Relaxed point defects in Bi4O4Se3 (Amm2)

Each is one defect in a periodic cell, named by the atoms that it adds and removes. Nearby atoms may have rearranged, and its site needn't be the most stable one. Unless it was free, the lattice is the bulk crystal's, which may come from another functional.

As in place of one Se atom (AsBi20O20Se14, charge -1), loosely relaxed in r2SCAN:
55
Lattice="-8.3791 -1.9613 6.6411 -8.3791 -1.9613 -6.6411 8.3791 -7.8453 0" pbc="T T T"
Bi -8.378 -1.965 -6.624
Bi -4.207 -5.888 -6.398
O -4.197 -7.811 -5.13
O -4.177 -3.925 -5.113
Bi -1.973 -7.885 -4.181
Bi 2.01 -7.917 -4.022
Bi -6.382 -3.836 -4.015
Se -0.017 -9.808 -2.719
Se -8.351 -5.863 -2.702
Se 0.009 -5.862 -2.71
Se -5.438 -9.823 -1.917
Se -2.988 -9.822 -1.918
Se -11.287 -5.911 -1.916
Se -5.375 -5.893 -1.943
Se -2.927 -5.908 -1.939
Se 2.972 -5.869 -1.935
As -5.436 -1.955 -1.907
Se -2.96 -1.98 -1.923
Bi -8.365 -7.864 0.021
Bi -0.009 -7.845 0.005
Bi -8.389 -3.933 0.005
Bi 0.007 -3.909 0.011
Bi -4.213 -7.852 0.24
Bi 4.12 -7.903 0.152
Bi -12.568 -3.931 0.236
Bi -4.249 -3.879 0.153
O -8.407 -9.819 1.104
O -10.394 -7.854 1.148
O -2.015 -7.856 1.136
O 6.355 -7.866 1.107
O -6.368 -7.806 1.114
O 1.996 -7.819 1.126
O -8.387 -5.886 1.11
O -0.017 -5.877 1.1
O 2.013 -3.967 1.106
O -10.396 -3.929 1.143
O -6.368 -3.943 1.11
O -2.011 -3.924 1.122
O -8.373 -1.961 1.105
O -0.014 -1.955 1.112
O -14.741 -3.923 1.159
O -4.192 -9.813 1.527
O -4.177 -5.919 1.506
O -4.194 -1.968 1.46
Bi -1.937 -9.839 2.536
Bi -10.326 -5.917 2.518
Bi -6.419 -5.885 2.484
Bi -1.983 -5.9 2.469
Bi 1.959 -5.843 2.471
Bi -6.455 -1.962 2.525
Bi -1.952 -1.987 2.461
Se -0.005 -7.856 3.917
Se -8.3 -3.897 3.874
Se -2.958 -7.857 4.69
Se -5.359 -3.895 4.695

As in place of one Se atom (AsBi20O20Se14, charge +1), relaxed in r2SCAN:
55
Lattice="-8.3791 -1.9613 6.6411 -8.3791 -1.9613 -6.6411 8.3791 -7.8453 0" pbc="T T T"
Bi -8.364 -1.973 -6.63
Bi -4.155 -5.914 -6.467
O -4.169 -3.99 -5.274
O -4.112 -7.852 -5.116
Bi -6.28 -3.927 -4.259
Bi -1.94 -7.812 -4.17
Se -4.2 -1.917 -2.656
Se -8.465 -5.892 -2.619
Se 0.05 -5.878 -2.643
Se -8.118 -2.012 -2.628
Se -5.211 -9.803 -2.04
Se 3.136 -5.951 -1.969
Se -2.94 -5.858 -1.958
Se -2.773 -9.823 -1.877
Se -5.388 -5.806 -1.899
As -6.143 -1.925 -1.245
Bi -8.349 -7.858 0.041
Bi 0.089 -7.8 0.042
Bi 0.023 -3.906 -0.001
Bi -8.33 -3.966 0.076
Bi -4.118 -7.8 0.175
Bi -12.496 -3.926 0.156
Bi 4.173 -7.792 0.294
Bi -4.333 -3.964 0.269
O -6.312 -7.858 1.145
O -14.679 -3.917 1.095
O -2.004 -3.904 1.101
O 2.079 -3.92 1.149
O -8.328 -9.81 1.165
O -10.379 -7.875 1.152
O 6.407 -7.883 1.179
O -1.993 -7.819 1.158
O -8.39 -5.918 1.221
O 0.033 -5.858 1.177
O -10.397 -3.943 1.157
O -8.361 -1.957 1.165
O 0.074 -1.965 1.152
O 2.07 -7.74 1.281
O -6.375 -4.028 1.293
O -4.156 -9.735 1.368
O -4.171 -5.868 1.522
O -4.204 -1.955 1.544
Bi -6.265 -9.789 2.417
Bi -1.949 -9.799 2.455
Bi -1.948 -5.874 2.494
Bi -1.97 -2.05 2.466
Bi -10.329 -5.898 2.552
Bi -6.431 -5.929 2.598
Bi 1.927 -5.83 2.591
Bi -6.394 -1.904 2.595
Se 0.149 -7.856 4.016
Se -8.746 -3.944 4.139
Se -3.163 -3.945 4.598
Se -2.804 -7.895 4.725
Se -5.612 -3.925 4.74

As in place of one Se atom (AsBi20O20Se14, charge +3), relaxed in r2SCAN:
55
Lattice="-8.3791 -1.9613 6.6411 -8.3791 -1.9613 -6.6411 8.3791 -7.8453 0" pbc="T T T"
Bi -4.121 -5.899 -6.598
O -4.147 -7.881 -5.232
Bi -6.299 -3.94 -4.51
Bi -1.968 -7.77 -4.252
Se -4.145 -1.901 -2.738
Se -8.478 -5.861 -2.6
Se -0.064 -5.94 -2.647
Se -7.93 -2.031 -2.532
Se -5.041 -9.658 -2.081
Se 3.042 -6.022 -1.98
Se -2.623 -9.747 -1.852
Se -3.162 -5.688 -1.94
Se -5.576 -5.501 -1.89
As -5.929 -2.575 -1.455
Bi -0.034 -3.937 -0.059
Bi -8.336 -7.848 0.016
Bi 0.007 -7.814 0.048
Bi -8.385 -4.003 0.146
Bi -12.476 -3.893 0.101
Bi -4.128 -7.783 0.237
Bi 4.258 -7.839 0.262
Bi -4.137 -4.031 0.51
O -14.704 -3.879 0.972
O 2.048 -3.943 1.008
O -10.408 -7.876 1.074
O -6.313 -7.864 1.132
O 2.083 -7.794 1.148
O 0.03 -1.952 1.056
O -8.373 -9.808 1.161
O -1.975 -7.818 1.18
O 6.399 -7.835 1.181
O -8.389 -5.937 1.24
O 0.044 -5.891 1.177
O -10.396 -3.94 1.159
O -1.979 -3.945 1.208
O -8.357 -1.958 1.19
O -12.573 -5.933 1.254
O -4.133 -9.704 1.38
O -6.38 -3.972 1.352
O -4.14 -1.965 1.616
O -4.201 -5.893 1.67
Bi -6.273 -9.78 2.366
Bi -1.902 -9.785 2.443
Bi 2.008 -5.88 2.418
Bi -1.925 -2.015 2.521
Bi -10.325 -5.915 2.551
Bi -6.435 -5.896 2.635
Bi -1.806 -5.919 2.642
Bi -6.364 -1.933 2.551
Se 0.19 -7.8 4.004
Se -8.729 -3.994 4.12
Se -3.119 -3.886 4.587
Se -2.902 -7.978 4.722
Se -5.58 -3.886 4.709
Bi -0.021 -9.785 6.576

As in place of one Se atom (AsBi20O20Se14, atomic moments summing to 0.6 μB), loosely relaxed in r2SCAN:
55
Lattice="-8.3791 -1.9613 6.6411 -8.3791 -1.9613 -6.6411 8.3791 -7.8453 0" pbc="T T T"
Bi -4.187 -5.903 -6.424
O -4.17 -3.932 -5.163
O -4.186 -7.824 -5.13
Bi -1.95 -7.88 -4.169
Bi -6.404 -3.858 -4.14
Se 0.005 -9.803 -2.722
Se 0.025 -5.884 -2.734
Se -8.326 -5.847 -2.707
Se -5.412 -9.784 -1.928
Se -2.964 -9.794 -1.929
Se 2.97 -5.964 -1.947
Se -11.288 -5.935 -1.931
Se -2.923 -5.86 -1.922
Se -5.361 -5.764 -1.939
Se -3.005 -2.025 -1.936
As -5.407 -1.94 -1.941
Bi -8.364 -7.858 -0.014
Bi 0.02 -7.85 0.007
Bi -8.351 -3.931 -0.004
Bi -0.001 -3.927 0.005
Bi -0.022 -0.009 -0.019
Bi 4.157 -7.895 0.242
Bi -4.192 -7.847 0.217
Bi -12.546 -3.93 0.184
Bi -4.198 -3.911 0.257
O -8.401 -9.815 1.087
O -10.388 -7.854 1.122
O -2.004 -7.867 1.132
O 6.367 -7.859 1.14
O -6.36 -7.838 1.095
O -8.365 -5.892 1.099
O -0.004 -5.884 1.117
O 2.014 -3.953 1.094
O -14.748 -3.92 1.082
O -10.383 -3.934 1.107
O -6.358 -3.944 1.15
O -8.361 -1.962 1.113
O -0.014 -1.961 1.091
O 2.007 -7.815 1.153
O -2.001 -3.941 1.157
O -4.181 -9.808 1.475
O -4.164 -5.912 1.519
O -4.174 -1.972 1.523
Bi -6.405 -9.839 2.488
Bi -1.935 -9.834 2.477
Bi -10.321 -5.917 2.468
Bi -6.432 -5.891 2.505
Bi -1.96 -5.913 2.488
Bi 1.958 -5.854 2.479
Bi -1.93 -1.986 2.508
Bi -6.453 -1.972 2.559
Se -0.001 -7.857 3.924
Se -8.316 -3.919 3.889
Se -2.972 -7.93 4.713
Se -5.356 -3.928 4.681

As in place of one Se atom (AsBi20O20Se14, charge +2, atomic moments summing to 0.6 μB), relaxed in r2SCAN:
55
Lattice="-8.3791 -1.9613 6.6411 -8.3791 -1.9613 -6.6411 8.3791 -7.8453 0" pbc="T T T"
Bi -4.157 -5.911 -6.501
O -4.185 -3.992 -5.299
O -4.12 -7.853 -5.132
Bi -6.282 -3.949 -4.314
Bi -1.942 -7.787 -4.19
Se 0 -5.893 -2.65
Se -4.163 -1.944 -2.674
Se -8.486 -5.874 -2.61
Se -8.039 -1.986 -2.587
Se -5.117 -9.777 -2.063
Se 3.074 -5.975 -1.967
Se -2.688 -9.798 -1.858
Se -5.475 -5.783 -1.888
Se -3.033 -5.82 -1.944
As -6.058 -1.97 -1.31
Bi -8.347 -7.855 0.014
Bi 0.009 -3.914 -0.001
Bi 0.022 -7.784 0.089
Bi -8.37 -3.977 0.101
Bi -4.129 -7.797 0.185
Bi -12.498 -3.923 0.153
Bi 4.225 -7.789 0.315
Bi -4.243 -4.005 0.331
O -10.388 -7.877 1.118
O -6.315 -7.856 1.128
O -14.686 -3.912 1.066
O -2.016 -3.927 1.143
O 2.065 -3.929 1.122
O 0.057 -1.965 1.144
O -8.339 -9.808 1.157
O 0.007 -9.798 1.183
O 6.406 -7.858 1.198
O -1.991 -7.813 1.182
O 2.065 -7.763 1.235
O -8.392 -5.917 1.22
O 0.019 -5.859 1.205
O -10.399 -3.949 1.168
O -6.375 -3.987 1.283
O -4.152 -9.728 1.375
O -4.181 -5.863 1.562
O -4.174 -1.968 1.565
Bi -6.274 -9.76 2.373
Bi -1.935 -9.805 2.46
Bi -1.977 -2.049 2.488
Bi -10.315 -5.928 2.55
Bi -6.442 -5.896 2.6
Bi -1.918 -5.884 2.569
Bi 1.95 -5.852 2.57
Bi -6.38 -1.912 2.565
Se 0.168 -7.835 4.03
Se -8.735 -3.972 4.127
Se -3.159 -3.927 4.6
Se -2.869 -7.942 4.739
Se -5.609 -3.913 4.729
Bi -8.366 -1.971 6.64

In in place of one Bi atom (Bi19InO20Se15, charge -2), loosely relaxed in r2SCAN:
55
Lattice="-8.3791 -1.9613 6.6411 -8.3791 -1.9613 -6.6411 8.3791 -7.8453 0" pbc="T T T"
Bi -4.187 -5.885 -6.412
O -4.195 -7.822 -5.153
O -4.185 -3.947 -5.148
Bi -1.929 -7.909 -4.16
Bi -6.448 -3.869 -4.155
Se -8.401 -5.913 -2.658
Se 0.024 -5.842 -2.667
Se 0.005 -9.797 -2.649
Se -5.41 -9.808 -1.964
Se -2.955 -1.969 -1.955
Se -2.973 -9.793 -1.877
Se -11.372 -5.929 -1.933
Se -5.412 -5.877 -1.907
Se -2.959 -5.895 -1.905
Se 2.999 -5.838 -1.943
Se -5.397 -1.984 -1.886
Bi -8.378 -7.937 0.017
Bi 0.005 -7.815 0.004
Bi -8.39 -3.954 0.002
Bi -0.004 -3.832 0.022
Bi -4.181 -7.84 0.23
Bi -4.199 -3.932 0.226
Bi 4.21 -7.84 0.259
Bi -12.589 -3.936 0.262
O -0.002 -9.803 1.069
O -10.4 -7.897 1.117
O -6.353 -7.885 1.125
O -2.006 -7.83 1.118
O 2.012 -7.83 1.128
O -8.382 -5.948 1.081
O 0.002 -5.814 1.084
O -10.398 -3.944 1.134
O -6.377 -3.941 1.109
O -2.031 -3.887 1.13
O 2.019 -3.874 1.114
O -8.374 -9.779 1.223
O -0.005 -1.986 1.228
O 6.202 -7.86 1.29
O -14.586 -3.918 1.29
O -4.145 -9.784 1.502
O -4.193 -5.883 1.494
O -4.234 -1.987 1.502
Bi -6.458 -9.833 2.496
Bi -1.944 -9.826 2.496
Bi -10.303 -5.921 2.515
Bi -6.449 -5.891 2.508
Bi -1.928 -5.887 2.511
Bi 1.93 -5.854 2.51
Bi -6.434 -1.954 2.49
Bi -1.921 -1.944 2.496
Se 0.024 -7.738 3.785
Se -8.397 -4.012 3.775
Se -2.936 -7.874 4.695
Se -5.436 -3.911 4.68
In -8.368 -1.962 6.47

In in place of one Bi atom (Bi19InO20Se15), loosely relaxed in r2SCAN:
55
Lattice="-8.3791 -1.9613 6.6411 -8.3791 -1.9613 -6.6411 8.3791 -7.8453 0" pbc="T T T"
Bi -4.214 -5.931 -6.464
In -8.379 -2.038 -6.521
O -4.185 -7.864 -5.171
O -4.137 -3.972 -5.162
Bi -1.933 -7.944 -4.195
Bi -6.46 -3.948 -4.137
Se -0.007 -9.771 -2.807
Se 0.001 -5.866 -2.705
Se -8.355 -5.823 -2.722
Se -2.934 -9.806 -1.954
Se -11.311 -5.934 -1.958
Se -5.384 -5.892 -1.95
Se 2.95 -5.903 -2.02
Se -5.435 -1.993 -1.98
Se -5.382 -9.796 -1.918
Se -2.935 -5.906 -1.947
Se -2.983 -1.968 -1.92
Bi -8.37 -7.88 -0.04
Bi -0.006 -7.846 0.033
Bi -0.022 -3.896 -0.006
Bi -8.38 -3.924 0.061
Bi -4.177 -7.865 0.209
Bi 4.246 -7.877 0.177
Bi -12.615 -3.962 0.182
Bi -4.2 -3.931 0.228
O -8.375 -9.88 0.974
O 6.35 -7.868 1.08
O -10.377 -7.843 1.105
O -6.376 -7.833 1.13
O 1.992 -7.846 1.139
O 0 -5.878 1.102
O -8.378 -5.846 1.142
O -14.72 -3.959 1.085
O -2.038 -3.906 1.127
O 2.008 -3.934 1.098
O -0.008 -9.793 1.179
O -2.02 -7.855 1.154
O -10.348 -3.917 1.215
O -6.406 -3.889 1.209
O -0.004 -1.986 1.167
O -4.162 -9.819 1.501
O -4.263 -5.909 1.506
O -4.248 -1.958 1.495
Bi -10.391 -5.998 2.428
Bi -6.465 -9.878 2.465
Bi -2.017 -9.825 2.499
Bi -6.367 -5.969 2.468
Bi 1.96 -5.876 2.482
Bi -1.91 -2.021 2.514
Bi -6.388 -1.908 2.486
Bi -1.897 -5.924 2.551
Se 0.002 -7.62 3.97
Se -8.381 -3.381 4.555
Se -2.982 -7.855 4.68
Se -5.38 -3.906 4.715

In in place of one Bi atom (Bi19InO20Se15, charge -1, atomic moments summing to 0.7 μB), relaxed in r2SCAN:
55
Lattice="-8.3791 -1.9613 6.6411 -8.3791 -1.9613 -6.6411 8.3791 -7.8453 0" pbc="T T T"
In -8.376 -1.962 -6.641
Bi -4.188 -5.882 -6.419
O -4.2 -7.832 -5.15
O -4.177 -3.93 -5.145
Bi -1.93 -7.9 -4.169
Bi -6.448 -3.871 -4.173
Se 0.002 -9.787 -2.719
Se -8.375 -5.867 -2.705
Se 0.007 -5.859 -2.707
Se 2.962 -5.877 -1.952
Se -5.396 -9.796 -1.938
Se -2.949 -9.796 -1.906
Se -11.33 -5.905 -1.94
Se -5.408 -5.874 -1.923
Se -2.957 -5.89 -1.914
Se -5.415 -1.969 -1.915
Se -2.973 -1.982 -1.929
Bi -8.376 -7.879 0.006
Bi 0.002 -7.829 0.021
Bi -8.384 -3.93 0.024
Bi -0.003 -3.882 0.008
Bi -4.183 -7.838 0.233
Bi 4.208 -7.844 0.23
Bi -12.584 -3.925 0.231
Bi -4.196 -3.925 0.236
O -8.378 -9.812 1.121
O -0.001 -9.798 1.115
O -10.393 -7.858 1.128
O -6.362 -7.85 1.129
O -2.007 -7.841 1.146
O 2.003 -7.835 1.148
O -8.381 -5.892 1.112
O 0.002 -5.86 1.111
O -6.377 -3.92 1.14
O -2.02 -3.913 1.131
O 2.014 -3.903 1.122
O -0.001 -1.948 1.124
O 6.303 -7.848 1.163
O -14.681 -3.915 1.161
O -10.386 -3.929 1.155
O -4.164 -9.797 1.494
O -4.192 -5.881 1.516
O -4.212 -1.963 1.497
Bi -6.458 -9.827 2.475
Bi -1.949 -9.831 2.517
Bi -10.325 -5.918 2.512
Bi -6.432 -5.879 2.52
Bi -1.937 -5.889 2.526
Bi 1.946 -5.85 2.51
Bi -6.427 -1.941 2.513
Bi -1.918 -1.945 2.472
Se 0.006 -7.806 3.931
Se -8.377 -3.919 3.943
Se -2.972 -7.851 4.703
Se -5.394 -3.907 4.693

N in place of one Se atom (Bi20NO20Se14, charge -1), loosely relaxed in r2SCAN:
55
Lattice="-8.3791 -1.9613 6.6411 -8.3791 -1.9613 -6.6411 8.3791 -7.8453 0" pbc="T T T"
Bi -4.179 -5.89 -6.389
O -4.164 -7.898 -5.133
O -4.164 -3.944 -5.118
Bi -1.866 -7.862 -4.154
Bi -10.197 -3.951 -4.117
Bi 2.172 -8.085 -3.915
Bi -6.206 -3.678 -3.935
N -5.317 -1.962 -2.765
Se -8.436 -5.921 -2.692
Se -8.351 -1.98 -2.707
Se 0.01 -5.85 -2.605
Se -3.506 -1.955 -2.289
Se 3.035 -5.95 -1.972
Se -5.376 -9.786 -1.911
Se -2.925 -9.819 -1.856
Se -11.402 -5.933 -1.909
Se -2.963 -5.854 -1.896
Se -5.415 -5.804 -1.937
Bi -0.065 -7.843 0.035
Bi -16.717 -3.928 0.01
Bi -8.408 -3.939 0.024
Bi 0.069 -3.906 0.013
Bi -8.364 -7.875 0.052
Bi -4.223 -7.852 0.242
Bi -12.543 -3.932 0.17
Bi 4.235 -7.844 0.26
Bi -4.151 -3.933 0.255
O -8.433 -9.822 1.11
O 1.991 -7.853 1.117
O 6.347 -7.869 1.14
O -6.358 -7.697 1.079
O -0.019 -5.887 1.147
O 2.047 -4.07 1.067
O -14.724 -3.922 1.105
O -6.393 -3.92 1.138
O -2.037 -3.926 1.131
O -8.367 -1.975 1.121
O -0.046 -1.948 1.1
O -10.396 -7.875 1.192
O -2.033 -7.814 1.17
O -8.399 -5.87 1.152
O -10.397 -3.939 1.157
O -4.183 -9.795 1.518
O -4.209 -5.832 1.517
O -4.252 -1.96 1.49
Bi -6.446 -5.908 2.46
Bi -1.928 -5.906 2.522
Bi 1.949 -5.844 2.467
Bi -6.443 -1.937 2.474
Bi -1.981 -9.879 2.57
Bi -10.331 -5.88 2.577
Se 0.047 -7.808 3.945
Se -8.538 -3.896 4.022
Se -2.897 -7.909 4.732
Se -5.482 -3.921 4.768

N in place of one Se atom (Bi20NO20Se14, charge +1), loosely relaxed in r2SCAN:
55
Lattice="-8.3791 -1.9613 6.6411 -8.3791 -1.9613 -6.6411 8.3791 -7.8453 0" pbc="T T T"
Bi -4.186 -5.951 -6.555
O -0.129 -7.871 -5.363
O -4.26 -4.003 -5.342
O -4.255 -7.812 -5.203
Bi -6.31 -3.921 -4.301
Bi -2.183 -7.889 -4.235
Se -4.234 -1.962 -2.847
Se -8.316 -5.807 -2.476
Se 0.505 -5.94 -2.377
Se -5.034 -9.803 -2.207
Se -5.285 -5.791 -2.068
Se -11.532 -5.867 -1.983
Se -2.805 -5.874 -1.88
Se -7.063 -1.982 -1.741
Se -1.945 -9.807 -1.631
N -5.231 -1.982 -1.216
Bi -8.573 -3.852 -0.087
Bi -8.525 -7.854 0.042
Bi -0.186 -7.894 -0.006
Bi 8.237 -7.836 0.011
Bi -12.62 -3.886 0.038
Bi 3.996 -7.966 0.118
Bi -4.196 -7.806 0.119
Bi -4.366 -3.869 0.133
Bi -0.09 -3.909 0.062
O -14.791 -3.903 1.014
O -6.418 -7.862 1.057
O 1.995 -7.84 1.096
O -6.414 -3.93 1.086
O 1.988 -3.929 1.085
O -10.531 -7.875 1.222
O 6.256 -7.914 1.244
O -8.515 -5.939 1.232
O -0.085 -5.859 1.244
O -10.642 -3.938 1.245
O -2.08 -3.857 1.18
O -0.045 -1.924 1.216
O -0.153 -9.757 1.316
O -4.267 -9.737 1.301
O -2.179 -7.803 1.283
O -4.269 -5.896 1.492
O -4.225 -1.995 1.492
Bi -6.332 -9.798 2.351
Bi -6.517 -5.879 2.423
Bi 1.935 -5.841 2.4
Bi -2.131 -9.829 2.528
Bi -2.154 -5.854 2.467
Bi -10.494 -5.838 2.48
Bi -6.488 -2.029 2.467
Bi -2.067 -2.003 2.496
Se -8.669 -3.923 4.069
Se 0.873 -7.85 4.448
Se -5.255 -7.929 4.526
Se -5.611 -3.923 4.66
Se -2.402 -7.838 4.883

N in place of one Se atom (Bi20NO20Se14, atomic moments summing to 0.7 μB), loosely relaxed in r2SCAN:
55
Lattice="-8.3791 -1.9613 6.6411 -8.3791 -1.9613 -6.6411 8.3791 -7.8453 0" pbc="T T T"
Bi -4.18 -5.903 -6.396
O -4.185 -3.974 -5.171
O -4.163 -7.871 -5.092
Bi 2.115 -7.992 -4.069
Bi -1.86 -7.852 -4.12
Bi -6.274 -3.771 -4.089
N -5.151 -1.965 -3.132
Se -8.456 -5.917 -2.658
Se -0.002 -5.844 -2.62
Se -8.162 -1.947 -2.583
Se -3.59 -1.944 -2.217
Se -5.269 -9.779 -1.976
Se 3.044 -5.987 -1.975
Se -2.826 -9.835 -1.855
Se -11.468 -5.905 -1.942
Se -5.448 -5.768 -1.939
Se -3.008 -5.847 -1.901
Bi -8.366 -7.87 0.038
Bi -0.036 -7.84 0.046
Bi -8.412 -3.931 0.041
Bi 0.043 -3.915 0.019
Bi -0.007 -0.009 -0.002
Bi -4.202 -7.839 0.229
Bi -12.523 -3.93 0.18
Bi 4.22 -7.81 0.325
Bi -4.181 -3.963 0.3
O -8.42 -9.818 1.122
O 2.003 -7.853 1.143
O -6.358 -7.731 1.078
O 2.038 -4.036 1.089
O -14.756 -3.916 1.072
O -0.043 -1.952 1.118
O -10.399 -7.869 1.203
O 6.356 -7.861 1.196
O -2.024 -7.831 1.189
O -8.42 -5.884 1.175
O -0.019 -5.882 1.171
O -10.415 -3.935 1.173
O -6.404 -3.927 1.162
O -2.044 -3.927 1.157
O -8.396 -1.966 1.154
O -4.184 -9.768 1.463
O -4.214 -5.857 1.542
O -4.223 -1.97 1.54
Bi -1.952 -9.831 2.534
Bi -6.45 -5.919 2.487
Bi 1.942 -5.831 2.502
Bi -1.87 -2.012 2.527
Bi -6.416 -1.945 2.521
Bi -10.315 -5.925 2.561
Bi -1.923 -5.904 2.553
Se 0.077 -7.827 3.977
Se -8.585 -3.901 4.047
Se -5.533 -3.94 4.745
Se -2.897 -7.929 4.751

Zr in place of one Bi atom (Bi19O20Se15Zr, charge -1), loosely relaxed in r2SCAN:
55
Lattice="-8.3791 -1.9613 6.6411 -8.3791 -1.9613 -6.6411 8.3791 -7.8453 0" pbc="T T T"
Bi -4.182 -5.852 -6.461
O -4.262 -7.848 -5.16
Bi -1.903 -7.913 -4.264
Bi -6.446 -3.862 -4.134
Se -8.2 -1.992 -2.937
Se -0.085 -5.985 -2.735
Se -8.407 -5.808 -2.68
Se 2.796 -5.856 -1.984
Se -5.316 -1.957 -2.029
Se -5.478 -5.966 -1.901
Se -3.026 -6.005 -1.927
Se -2.888 -1.976 -1.945
Se -11.39 -5.688 -1.777
Se -5.609 -10.222 -1.41
Se -2.404 -9.845 -1.258
Bi -7.849 -11.558 -0.328
Bi -0.201 -7.869 0
Bi -8.302 -7.818 -0.024
Bi -8.549 -3.858 -0.029
Bi -0.011 -3.896 -0.011
Bi -4.125 -8.126 0.054
Bi 4.156 -7.844 0.219
Bi -4.234 -3.924 0.203
Zr -12.453 -3.891 0.395
O -8.346 -9.844 1.032
O -10.368 -7.938 1.091
O -8.438 -5.856 1.068
O -0.052 -5.869 1.137
O -14.463 -4.001 1.127
O 2.003 -4.019 1.109
O -6.407 -3.855 1.078
O -2.009 -3.838 1.089
O 0.057 -1.968 1.084
O -0.02 -9.782 1.178
O 1.978 -7.854 1.16
O 6.177 -7.855 1.175
O -6.401 -7.794 1.16
O -2.089 -7.741 1.235
O -10.475 -3.985 1.201
O -12.465 -5.816 1.377
O -4.142 -9.974 1.534
O -4.261 -1.969 1.454
O -4.222 -5.65 1.622
Bi -6.369 -5.838 2.423
Bi 1.919 -5.842 2.407
Bi -6.44 -1.954 2.409
Bi -1.843 -1.906 2.355
Bi -6.413 -9.767 2.549
Bi -10.304 -5.954 2.48
Bi -2.055 -5.849 2.515
Bi -1.948 -9.8 2.648
Se -0.199 -7.836 3.927
Se -8.363 -3.932 3.893
Se -3.143 -7.796 4.621
Se -5.435 -3.919 4.804

Zr in place of one Bi atom (Bi19O20Se15Zr, charge +1), loosely relaxed in r2SCAN:
55
Lattice="-8.3791 -1.9613 6.6411 -8.3791 -1.9613 -6.6411 8.3791 -7.8453 0" pbc="T T T"
Bi -4.199 -5.898 -6.458
O -4.196 -7.876 -5.151
Bi -1.942 -7.864 -4.18
Bi -6.418 -3.883 -4.141
Se 0.033 -9.795 -2.773
Se 0.008 -5.869 -2.761
Se -8.362 -5.835 -2.675
Se -5.403 -1.957 -1.951
Se -5.395 -5.894 -1.926
Se -2.942 -5.942 -1.917
Se 2.959 -5.852 -1.932
Se -2.964 -1.984 -1.945
Se -5.391 -9.91 -1.792
Se -2.954 -9.925 -1.764
Se -11.355 -5.806 -1.801
Bi -8.377 -7.846 -0.005
Bi -0.016 -7.839 0.032
Bi -16.72 -3.924 -0.018
Bi -8.422 -3.923 -0.015
Bi 0.009 -3.934 0.032
Bi 4.188 -7.866 0.219
Bi -4.187 -7.83 0.184
Bi -4.188 -3.911 0.222
Zr -12.567 -3.919 0.319
O -8.357 -9.82 1.108
O -0.041 -9.8 1.123
O -10.399 -7.887 1.135
O 1.987 -7.859 1.138
O 6.383 -7.865 1.093
O -6.361 -7.806 1.132
O -8.402 -5.863 1.106
O -14.609 -3.918 1.074
O -10.526 -3.926 1.081
O -6.385 -3.905 1.092
O -1.992 -3.917 1.144
O 0.043 -1.961 1.116
O -2.034 -7.814 1.179
O 0 -5.884 1.158
O 2.028 -3.962 1.169
O -4.184 -9.971 1.389
O -12.574 -5.722 1.391
O -4.181 -5.855 1.494
O -4.19 -1.964 1.51
Bi -1.959 -9.856 2.505
Bi -6.438 -9.801 2.502
Bi -10.32 -5.905 2.5
Bi -6.435 -5.872 2.468
Bi -1.973 -5.914 2.512
Bi 1.972 -5.863 2.504
Bi -6.444 -1.963 2.485
Bi -1.935 -1.971 2.488
Se -8.401 -3.922 3.878
Se -0.006 -7.86 3.975
Se -2.972 -7.843 4.716
Se -5.407 -3.811 4.857

Zr in place of one Bi atom (Bi19O20Se15Zr, atomic moments summing to 0.7 μB), loosely relaxed in r2SCAN:
55
Lattice="-8.3791 -1.9613 6.6411 -8.3791 -1.9613 -6.6411 8.3791 -7.8453 0" pbc="T T T"
Bi -4.172 -5.842 -6.457
O -4.239 -7.871 -5.146
Bi -1.928 -7.905 -4.247
Bi -6.431 -3.876 -4.101
Se -0.045 -5.928 -2.763
Se -8.286 -1.96 -2.84
Se -8.379 -5.812 -2.682
Se 2.855 -5.843 -1.986
Se -5.365 -1.952 -2.003
Se -2.937 -1.98 -1.951
Se -2.982 -5.978 -1.925
Se -5.429 -5.941 -1.933
Se -11.364 -5.753 -1.772
Se -5.61 -10.119 -1.496
Se -2.737 -9.971 -1.499
Bi -7.961 -11.658 -0.198
Bi -8.324 -7.841 -0.02
Bi -0.079 -7.827 0.038
Bi -8.5 -3.9 -0.024
Bi 0.011 -3.893 0.006
Bi -4.144 -8.045 0.092
Bi 4.192 -7.848 0.213
Bi -4.208 -3.924 0.211
Zr -12.493 -3.901 0.379
O -8.349 -9.85 1.062
O -0.045 -9.791 1.14
O -10.376 -7.928 1.104
O 1.955 -7.859 1.139
O 6.255 -7.855 1.126
O -8.424 -5.859 1.076
O -0.021 -5.866 1.139
O -14.514 -3.971 1.136
O -6.41 -3.866 1.066
O -1.985 -3.851 1.106
O 0.063 -1.922 1.077
O -6.379 -7.794 1.151
O -2.055 -7.781 1.202
O -10.497 -3.963 1.16
O 2.01 -3.988 1.158
O -12.514 -5.795 1.393
O -4.146 -9.964 1.484
O -4.241 -1.961 1.476
O -4.201 -5.719 1.58
Bi -6.381 -5.864 2.436
Bi -6.447 -1.969 2.417
Bi -1.867 -1.904 2.379
Bi -10.299 -5.931 2.495
Bi -2.039 -5.877 2.501
Bi 1.952 -5.831 2.451
Bi -6.432 -9.763 2.561
Bi -1.945 -9.816 2.595
Se -0.139 -7.853 3.949
Se -8.382 -3.924 3.894
Se -3.082 -7.811 4.651
Se -5.418 -3.872 4.826
